Relaxed structures from a DFT study of the bcc W(110) / Ir2Si-terminated MnP-type IrSi(101) junction

They can include metastable forms and reference structures, such as a clean host or a free molecule. Learned potentials proposed many of the starting structures, and made any amorphous part.

The stack (48 Ir, 48 Si and 75 W atoms), relaxed in r2SCAN under constraints:
171
Lattice="8.3005 0 0 0.4574 12.9756 0 0 0 36" pbc="T T F"
W 0.876 1.298 6.5
W 3.643 1.298 6.5
W 6.409 1.298 6.5
W 2.627 3.893 6.5
W 5.394 3.893 6.5
W 8.161 3.893 6.5
W 1.612 6.488 6.5
W 4.379 6.488 6.5
W 7.146 6.488 6.5
W 0.597 9.083 6.5
W 3.364 9.083 6.5
W 6.131 9.083 6.5
W 2.348 11.678 6.5
W 5.115 11.678 6.5
W 7.882 11.678 6.5
W 0 0 8.73
W 2.767 0 8.73
W 5.534 0 8.73
W 1.752 2.595 8.73
W 4.518 2.595 8.73
W 7.285 2.595 8.73
W 0.736 5.19 8.73
W 3.503 5.19 8.73
W 6.27 5.19 8.73
W 2.488 7.785 8.73
W 5.255 7.785 8.73
W 8.022 7.785 8.73
W 1.473 10.38 8.73
W 4.239 10.38 8.73
W 7.006 10.38 8.73
W 0.873 1.294 10.958
W 3.645 1.298 10.965
W 6.399 1.295 10.95
W 2.63 3.897 10.962
W 5.394 3.896 10.971
W 8.156 3.899 10.954
W 1.617 6.491 10.967
W 4.382 6.49 10.969
W 7.147 6.489 10.974
W 0.602 9.082 10.961
W 3.361 9.086 10.977
W 6.128 9.089 10.968
W 2.35 11.67 10.961
W 5.109 11.678 10.961
W 7.88 11.673 10.965
W 7.271 2.581 13.142
W 2.745 0.007 13.178
W 5.53 0.011 13.174
W 1.749 2.585 13.155
W 4.501 2.623 13.231
W 0.736 5.189 13.188
W 3.519 5.193 13.202
W 6.266 5.198 13.236
W 2.504 7.787 13.216
W 5.265 7.812 13.184
W 8.016 7.781 13.173
W 1.462 10.371 13.228
W 4.233 10.387 13.209
W 7.008 10.403 13.199
W 0.463 12.922 13.169
W 0.816 1.213 15.336
W 6.446 1.304 15.276
W 8.162 3.794 15.265
W 3.57 1.354 15.416
W 2.625 3.934 15.399
W 1.595 6.453 15.439
W 4.416 6.533 15.396
W 7.123 6.563 15.411
W 0.57 9.013 15.383
W 3.376 9.063 15.434
W 6.189 9.187 15.385
W 2.363 11.654 15.44
W 5.082 11.788 15.363
W 5.394 3.896 15.609
W 7.906 11.659 15.658
Ir 1.187 2.615 17.4
Ir 7.904 4.996 17.471
Ir 5.181 1.367 17.593
Ir 3.636 5.42 17.557
Ir 5.359 8.062 17.581
Ir 1.405 9.909 17.578
Si 3.524 3.06 17.741
Ir 5.668 11.083 17.703
Ir 1.399 12.745 17.684
Si 3.798 12.745 17.72
Si 7.092 2.779 17.894
Si 1.448 6.51 17.907
Si 3.712 9.678 17.983
Si 5.893 5.865 18.063
Si 7.357 9.45 18.166
Si 7.357 12.739 18.467
Si 0.614 1.475 19.408
Si 0.926 8.207 19.43
Si 0.771 4.64 19.485
Si 0.906 11.264 19.494
Si 4.223 1.432 19.868
Si 4.372 4.731 19.888
Si 4.314 7.932 19.899
Si 4.577 11.238 19.938
Ir 2.504 3.077 20.046
Ir 6.617 1.661 20.061
Ir 6.726 4.889 20.13
Ir 2.554 6.18 20.085
Ir 6.854 7.955 20.072
Ir 2.842 12.881 20.144
Ir 2.711 9.74 20.163
Ir 6.937 11.02 20.201
Ir 0.53 1.529 21.83
Ir 4.731 3.105 21.793
Ir 4.845 6.362 21.807
Ir 0.796 7.961 21.816
Ir 4.95 9.575 21.834
Ir 5.121 12.902 21.804
Ir 0.673 4.699 21.862
Ir 0.873 11.172 21.879
Si 7.135 3.17 22.015
Si 7.275 6.383 22.002
Si 7.516 12.872 21.981
Si 7.368 9.561 22.054
Si 2.429 3.108 22.559
Si 2.536 6.351 22.561
Si 2.661 9.592 22.596
Si 2.744 12.842 22.562
Si 4.274 1.505 23.542
Si 4.389 4.748 23.542
Si 4.503 7.992 23.542
Si 4.617 11.236 23.542
Si 7.833 1.474 24.063
Si 7.947 4.718 24.063
Si 8.062 7.962 24.063
Si 8.176 11.205 24.063
Ir 1.947 1.497 24.284
Ir 6.143 3.133 24.278
Ir 2.061 4.74 24.284
Ir 6.258 6.377 24.278
Ir 2.176 7.984 24.284
Ir 6.372 9.621 24.278
Ir 2.29 11.228 24.284
Ir 6.486 12.864 24.278
Ir 4.185 1.496 25.996
Ir 8.381 3.133 25.99
Ir 4.299 4.74 25.996
Ir 8.496 6.376 25.99
Ir 4.414 7.984 25.996
Ir 8.61 9.62 25.99
Ir 4.528 11.228 25.996
Ir 8.724 12.864 25.99
Si 2.495 3.155 26.211
Si 2.61 6.399 26.211
Si 2.724 9.643 26.211
Si 2.839 12.887 26.211
Si 6.054 3.125 26.732
Si 6.168 6.369 26.732
Si 6.283 9.612 26.732
Si 6.397 12.856 26.732
Si 7.914 1.523 27.717
Si 8.028 4.767 27.717
Si 8.142 8.011 27.717
Si 8.257 11.255 27.717
Si 3.172 1.492 28.238
Si 3.286 4.736 28.238
Si 3.4 7.98 28.238
Si 3.515 11.224 28.238
Ir 5.586 1.515 28.459
Ir 1.482 3.151 28.453
Ir 5.701 4.759 28.459
Ir 1.596 6.395 28.453
Ir 5.815 8.003 28.459
Ir 1.711 9.639 28.453
Ir 5.929 11.247 28.459
Ir 1.825 12.883 28.453

The stack (48 Ir, 48 Si and 74 W atoms), relaxed in r2SCAN under constraints:
170
Lattice="8.3005 0 0 0.4574 12.9756 0 0 0 36" pbc="T T F"
W 0.876 1.298 6.5
W 3.643 1.298 6.5
W 6.409 1.298 6.5
W 2.627 3.893 6.5
W 5.394 3.893 6.5
W 8.161 3.893 6.5
W 1.612 6.488 6.5
W 4.379 6.488 6.5
W 7.146 6.488 6.5
W 0.597 9.083 6.5
W 3.364 9.083 6.5
W 6.131 9.083 6.5
W 2.348 11.678 6.5
W 5.115 11.678 6.5
W 7.882 11.678 6.5
W 0 0 8.73
W 2.767 0 8.73
W 5.534 0 8.73
W 1.752 2.595 8.73
W 4.518 2.595 8.73
W 7.285 2.595 8.73
W 0.736 5.19 8.73
W 3.503 5.19 8.73
W 6.27 5.19 8.73
W 2.488 7.785 8.73
W 5.255 7.785 8.73
W 8.022 7.785 8.73
W 1.473 10.38 8.73
W 4.239 10.38 8.73
W 7.006 10.38 8.73
W 0.873 1.294 10.945
W 3.654 1.303 10.949
W 2.347 11.664 10.949
W 5.119 11.667 10.942
W 6.417 1.306 10.952
W 2.632 3.891 10.955
W 5.405 3.912 10.982
W 8.163 3.902 10.991
W 1.609 6.486 10.978
W 4.369 6.482 10.959
W 7.145 6.49 10.977
W 0.594 9.071 10.969
W 3.344 9.07 10.969
W 6.133 9.08 10.953
W 7.883 11.658 10.972
W 2.785 0.006 13.117
W 4.251 10.361 13.139
W 8.748 12.956 13.149
W 1.747 2.577 13.181
W 4.549 2.584 13.165
W 7.28 2.614 13.208
W 0.745 5.179 13.248
W 3.488 5.203 13.166
W 5.192 7.779 13.158
W 8.032 7.785 13.199
W 1.465 10.37 13.203
W 7.017 10.351 13.235
W 6.027 12.96 13.157
W 6.301 5.263 13.279
W 2.461 7.793 13.276
W 5.144 11.615 15.242
W 0.829 1.196 15.309
W 3.706 1.232 15.342
W 2.677 3.811 15.309
W 5.357 3.96 15.322
W 2.432 11.774 15.273
W 6.445 1.318 15.41
W 3.43 9.162 15.432
W 3.985 6.426 15.53
W 6.294 7.983 15.498
W 0.583 9.148 15.472
W 7.903 11.63 15.483
W 8.215 3.789 15.601
W 0.271 6.449 15.669
Ir 6.145 9.864 17.306
Ir 6.118 6.116 17.371
Ir 1.939 7.813 17.386
Ir 1.878 1.929 17.462
Ir 1.829 4.916 17.469
Ir 1.804 10.826 17.476
Ir 6.087 12.695 17.464
Ir 6.119 3.227 17.626
Si 4.469 7.975 17.62
Si 4.168 11.195 17.623
Si 4.195 4.724 17.693
Si 4.268 1.647 17.85
Si 7.747 1.496 17.871
Si 7.769 7.949 17.883
Si 7.892 4.73 18.212
Si 7.923 11.227 18.361
Si 1.777 12.901 18.993
Si 1.399 3.258 19.324
Si 1.461 6.452 19.292
Si 1.503 9.394 19.27
Si 5.1 6.331 19.674
Si 5.153 9.607 19.651
Si 5.198 12.803 19.73
Ir 7.27 0.124 19.803
Si 4.935 3.151 19.818
Ir 7.457 6.368 19.936
Ir 3.404 7.976 19.892
Ir 7.492 9.374 19.904
Ir 3.348 11.108 19.913
Ir 3.132 1.548 19.979
Ir 3.229 4.884 19.97
Ir 7.384 3.201 20.085
Ir 5.373 1.458 21.645
Ir 5.727 11.259 21.578
Ir 1.613 12.886 21.589
Ir 1.326 3.155 21.703
Ir 5.469 4.809 21.666
Ir 1.387 6.407 21.685
Ir 5.568 7.993 21.65
Ir 1.474 9.522 21.651
Si 8.141 11.274 21.763
Si 7.791 1.549 21.854
Si 7.897 4.797 21.877
Si 7.96 7.999 21.894
Si 3.041 1.504 22.399
Si 3.16 4.763 22.411
Si 3.285 7.998 22.396
Si 3.333 11.245 22.359
Si 5.007 3.152 23.366
Si 5.121 6.396 23.366
Si 5.235 9.64 23.366
Si 5.35 12.884 23.366
Si 0.265 3.122 23.887
Si 0.379 6.366 23.887
Si 0.494 9.609 23.887
Si 0.608 12.853 23.887
Ir 6.761 1.537 24.102
Ir 2.68 3.144 24.108
Ir 6.876 4.781 24.102
Ir 2.794 6.388 24.108
Ir 6.99 8.025 24.102
Ir 2.908 9.632 24.108
Ir 7.104 11.268 24.102
Ir 3.023 12.876 24.108
Ir 0.699 1.537 25.814
Ir 4.918 3.144 25.82
Ir 0.813 4.78 25.814
Ir 5.032 6.388 25.82
Ir 0.928 8.024 25.814
Ir 5.146 9.632 25.82
Ir 1.042 11.268 25.814
Ir 5.261 12.876 25.82
Si 3.114 1.559 26.035
Si 3.228 4.803 26.035
Si 3.342 8.047 26.035
Si 3.457 11.291 26.035
Si 6.672 1.529 26.556
Si 6.787 4.772 26.556
Si 6.901 8.016 26.556
Si 7.015 11.26 26.556
Si 0.346 3.171 27.541
Si 0.46 6.415 27.541
Si 0.574 9.659 27.541
Si 0.689 12.903 27.541
Si 3.904 3.14 28.062
Si 4.019 6.384 28.062
Si 4.133 9.628 28.062
Si 4.247 12.872 28.062
Ir 2.1 1.555 28.277
Ir 6.319 3.163 28.283
Ir 2.215 4.799 28.277
Ir 6.433 6.407 28.283
Ir 2.329 8.043 28.277
Ir 6.548 9.651 28.283
Ir 2.443 11.287 28.277
Ir 6.662 12.895 28.283

The stack (47 Ir, 47 Si and 75 W atoms), relaxed in r2SCAN under constraints:
169
Lattice="8.3005 0 0 0.4574 12.9756 0 0 0 36" pbc="T T F"
W 0.876 1.298 6.5
W 3.643 1.298 6.5
W 6.409 1.298 6.5
W 2.627 3.893 6.5
W 5.394 3.893 6.5
W 8.161 3.893 6.5
W 1.612 6.488 6.5
W 4.379 6.488 6.5
W 7.146 6.488 6.5
W 0.597 9.083 6.5
W 3.364 9.083 6.5
W 6.131 9.083 6.5
W 2.348 11.678 6.5
W 5.115 11.678 6.5
W 7.882 11.678 6.5
W 0 0 8.73
W 2.767 0 8.73
W 5.534 0 8.73
W 1.752 2.595 8.73
W 4.518 2.595 8.73
W 7.285 2.595 8.73
W 0.736 5.19 8.73
W 3.503 5.19 8.73
W 6.27 5.19 8.73
W 2.488 7.785 8.73
W 5.255 7.785 8.73
W 8.022 7.785 8.73
W 1.473 10.38 8.73
W 4.239 10.38 8.73
W 7.006 10.38 8.73
W 0.873 1.303 10.975
W 3.643 1.299 10.967
W 6.413 1.299 10.966
W 2.628 3.892 10.976
W 5.394 3.892 10.966
W 8.168 3.89 10.964
W 1.621 6.484 10.961
W 4.378 6.486 10.969
W 7.153 6.487 10.96
W 0.597 9.088 10.967
W 3.362 9.082 10.957
W 6.125 9.089 10.956
W 2.342 11.682 10.966
W 5.111 11.682 10.967
W 7.878 11.685 10.961
W 0.009 0.011 13.196
W 2.736 0.003 13.21
W 5.513 0.007 13.198
W 1.772 2.589 13.23
W 4.515 2.581 13.183
W 7.301 2.587 13.218
W 0.741 5.179 13.173
W 3.511 5.186 13.244
W 6.29 5.194 13.166
W 2.484 7.786 13.185
W 5.267 7.766 13.182
W 8 7.822 13.176
W 1.466 10.366 13.194
W 4.228 10.384 13.172
W 7.009 10.394 13.178
W 5.437 3.903 15.331
W 1.521 6.517 15.301
W 7.904 11.734 15.333
W 3.639 1.324 15.406
W 6.423 1.272 15.409
W 8.223 3.888 15.392
W 7.184 6.504 15.392
W 3.401 9.047 15.357
W 6.114 9.115 15.356
W 2.277 11.619 15.414
W 5.043 11.673 15.382
W 2.685 3.893 15.473
W 4.46 6.48 15.471
W 0.81 1.343 15.559
W 0.598 9.121 15.575
Ir 2.445 0.052 17.462
Ir 4.948 2.426 17.48
Ir 6.633 4.873 17.543
Ir 2.564 6.262 17.549
Ir 6.761 10.951 17.529
Si 7.443 2.576 17.61
Ir 6.884 7.976 17.599
Si 4.887 9.438 17.638
Si 5.328 12.931 17.633
Si 4.25 4.718 17.691
Ir 2.464 9.458 17.664
Si 0.489 12.911 17.922
Si 8.517 6.232 18.084
Si 8.547 9.533 18.508
Si 2.386 11.314 19.142
Si 2.022 1.648 19.193
Si 2.043 4.691 19.259
Si 2.155 7.822 19.309
Si 5.631 1.611 19.676
Si 5.765 7.805 19.743
Ir 8.017 1.654 19.778
Si 5.736 4.737 19.83
Si 5.756 11.177 19.757
Ir 3.823 0.055 19.909
Ir 3.754 3.203 19.926
Ir 8.292 11.493 19.862
Ir 8.113 4.614 19.966
Ir 4.044 9.406 19.961
Ir 3.932 6.239 20.061
Ir 8.156 7.718 20.068
Ir 6.102 3.059 21.622
Ir 6.335 9.655 21.627
Ir 2.267 11.273 21.596
Ir 6.43 12.866 21.646
Ir 1.894 1.454 21.652
Ir 1.996 4.613 21.71
Ir 6.217 6.306 21.704
Ir 2.117 7.962 21.709
Si 0.433 9.656 21.737
Si 0.539 12.889 21.84
Si 0.197 3.084 21.875
Si 0.36 6.301 21.92
Si 3.791 3.088 22.406
Si 3.887 6.333 22.435
Si 3.973 9.584 22.38
Si 4.118 12.837 22.376
Si 5.632 1.492 23.376
Si 5.746 4.736 23.376
Si 5.861 7.98 23.376
Si 5.975 11.224 23.376
Si 0.89 1.461 23.897
Si 1.004 4.705 23.897
Si 1.119 7.949 23.897
Si 1.233 11.193 23.897
Ir 3.305 1.484 24.118
Ir 7.501 3.12 24.111
Ir 3.419 4.728 24.118
Ir 7.615 6.364 24.111
Ir 3.533 7.972 24.118
Ir 7.73 9.608 24.111
Ir 3.648 11.216 24.118
Ir 7.844 12.852 24.111
Ir 5.543 1.484 25.83
Ir 1.438 3.12 25.823
Ir 5.657 4.728 25.83
Ir 1.553 6.364 25.823
Ir 5.772 7.972 25.83
Ir 1.667 9.608 25.823
Ir 5.886 11.215 25.83
Ir 1.782 12.852 25.823
Si 3.853 3.143 26.044
Si 3.968 6.387 26.044
Si 4.082 9.631 26.044
Si 4.196 12.874 26.044
Si 7.412 3.112 26.565
Si 7.526 6.356 26.565
Si 7.641 9.6 26.565
Si 7.755 12.844 26.565
Si 0.971 1.511 27.551
Si 1.085 4.754 27.551
Si 1.199 7.998 27.551
Si 1.314 11.242 27.551
Si 4.529 1.48 28.072
Si 4.644 4.724 28.072
Si 4.758 7.968 28.072
Si 4.872 11.211 28.072
Ir 6.944 1.503 28.293
Ir 2.84 3.139 28.286
Ir 7.058 4.746 28.293
Ir 2.954 6.383 28.286
Ir 7.173 7.99 28.293
Ir 3.068 9.627 28.286
Ir 7.287 11.234 28.293
Ir 3.183 12.87 28.286

One of the parted halves (75 W atoms), relaxed in r2SCAN with the first 30 atoms held:
75
Lattice="8.3005 0 0 0.4574 12.9756 0 0 0 36" pbc="T T F"
W 0.876 1.298 6.5
W 3.643 1.298 6.5
W 6.409 1.298 6.5
W 2.627 3.893 6.5
W 5.394 3.893 6.5
W 8.161 3.893 6.5
W 1.612 6.488 6.5
W 4.379 6.488 6.5
W 7.146 6.488 6.5
W 0.597 9.083 6.5
W 3.364 9.083 6.5
W 6.131 9.083 6.5
W 2.348 11.678 6.5
W 5.115 11.678 6.5
W 7.882 11.678 6.5
W 0 0 8.73
W 2.767 0 8.73
W 5.534 0 8.73
W 1.752 2.595 8.73
W 4.518 2.595 8.73
W 7.285 2.595 8.73
W 0.736 5.19 8.73
W 3.503 5.19 8.73
W 6.27 5.19 8.73
W 2.488 7.785 8.73
W 5.255 7.785 8.73
W 8.022 7.785 8.73
W 1.473 10.38 8.73
W 4.239 10.38 8.73
W 7.006 10.38 8.73
W 0.876 1.297 10.964
W 3.643 1.297 10.964
W 6.41 1.297 10.964
W 2.628 3.892 10.964
W 5.395 3.892 10.964
W 8.161 3.892 10.964
W 1.613 6.487 10.964
W 4.38 6.487 10.964
W 7.146 6.488 10.964
W 0.597 9.083 10.964
W 3.364 9.083 10.964
W 6.131 9.083 10.964
W 2.349 11.678 10.964
W 5.116 11.678 10.964
W 7.883 11.678 10.964
W 0.001 0 13.204
W 2.768 0 13.204
W 5.535 0 13.204
W 1.753 2.595 13.204
W 4.519 2.595 13.204
W 7.286 2.595 13.204
W 0.738 5.19 13.204
W 3.504 5.19 13.204
W 6.271 5.19 13.204
W 2.489 7.785 13.204
W 5.256 7.785 13.204
W 8.023 7.785 13.204
W 1.474 10.38 13.204
W 4.241 10.38 13.204
W 7.007 10.38 13.204
W 0.877 1.298 15.348
W 3.644 1.297 15.347
W 6.411 1.297 15.349
W 2.629 3.893 15.348
W 5.396 3.893 15.348
W 8.163 3.892 15.349
W 1.614 6.488 15.348
W 4.38 6.488 15.348
W 7.147 6.488 15.348
W 0.598 9.082 15.348
W 3.365 9.082 15.348
W 6.131 9.083 15.349
W 2.35 11.677 15.348
W 5.117 11.677 15.348
W 7.883 11.677 15.348

One of the parted halves (48 Ir and 48 Si atoms), relaxed in r2SCAN with the first 48 atoms held:
96
Lattice="8.3005 0 0 0.4574 12.9756 0 0 0 36" pbc="T T F"
Si 8.322 0.692 23.474
Si 8.436 3.936 23.474
Si 8.55 7.18 23.474
Si 8.665 10.424 23.474
Si 3.58 0.662 23.995
Si 3.694 3.905 23.995
Si 3.808 7.149 23.995
Si 3.923 10.393 23.995
Ir 5.994 0.684 24.216
Ir 1.89 2.321 24.209
Ir 6.109 3.928 24.216
Ir 2.004 5.564 24.209
Ir 6.223 7.172 24.216
Ir 2.119 8.808 24.209
Ir 6.337 10.416 24.216
Ir 2.233 12.052 24.209
Ir 8.232 0.684 25.928
Ir 4.128 2.32 25.921
Ir 8.347 3.928 25.928
Ir 4.242 5.564 25.921
Ir 8.461 7.172 25.928
Ir 4.357 8.808 25.921
Ir 8.576 10.416 25.928
Ir 4.471 12.052 25.921
Si 6.543 2.343 26.142
Si 6.657 5.587 26.142
Si 6.772 8.831 26.142
Si 6.886 12.075 26.142
Si 1.801 2.312 26.663
Si 1.915 5.556 26.663
Si 2.03 8.8 26.663
Si 2.144 12.044 26.663
Si 3.66 0.711 27.649
Si 3.775 3.955 27.649
Si 3.889 7.199 27.649
Si 4.003 10.442 27.649
Si 7.219 0.68 28.17
Si 7.333 3.924 28.17
Si 7.448 7.168 28.17
Si 7.562 10.412 28.17
Ir 1.333 0.703 28.391
Ir 5.529 2.339 28.384
Ir 1.448 3.947 28.391
Ir 5.644 5.583 28.384
Ir 1.562 7.191 28.391
Ir 5.758 8.827 28.384
Ir 1.676 10.435 28.391
Ir 5.872 12.071 28.384
Ir 5.305 8.796 17.645
Ir 5.392 12.016 17.649
Ir 0.834 0.545 17.721
Si 7.393 2.219 17.734
Ir 5.009 2.264 17.737
Ir 0.902 3.681 17.72
Ir 5.215 5.534 17.698
Ir 1.095 7.336 17.661
Si 7.675 8.909 17.705
Ir 1.207 10.475 17.675
Si 7.748 12.058 17.68
Si 7.73 5.562 17.791
Si 2.98 8.801 18.139
Si 2.823 5.575 18.194
Si 3.087 11.953 18.191
Si 2.701 2.253 18.473
Si 4.626 0.629 19.305
Si 4.764 3.948 19.292
Si 4.898 7.192 19.26
Si 4.992 10.41 19.276
Si 8.461 7.204 19.808
Si 8.604 10.397 19.836
Si 8.215 0.587 19.874
Si 8.258 3.864 19.851
Ir 6.714 5.642 20.041
Ir 2.595 7.243 20.038
Ir 6.782 8.881 20.043
Ir 2.334 0.473 20.08
Ir 6.524 2.192 20.081
Ir 2.438 4.098 20.059
Ir 2.715 10.317 20.057
Ir 6.852 11.977 20.068
Ir 0.505 2.311 21.739
Ir 4.723 3.978 21.729
Ir 4.83 7.17 21.744
Ir 4.566 0.63 21.764
Ir 0.585 5.574 21.768
Ir 0.707 8.79 21.757
Ir 4.922 10.351 21.769
Ir 0.825 11.997 21.763
Si 2.919 2.339 21.907
Si 3.001 5.605 21.963
Si 3.117 8.797 21.987
Si 3.251 12.012 22.005
Si 6.435 2.294 22.495
Si 6.579 5.55 22.495
Si 6.695 8.782 22.505
Si 6.801 12.017 22.509
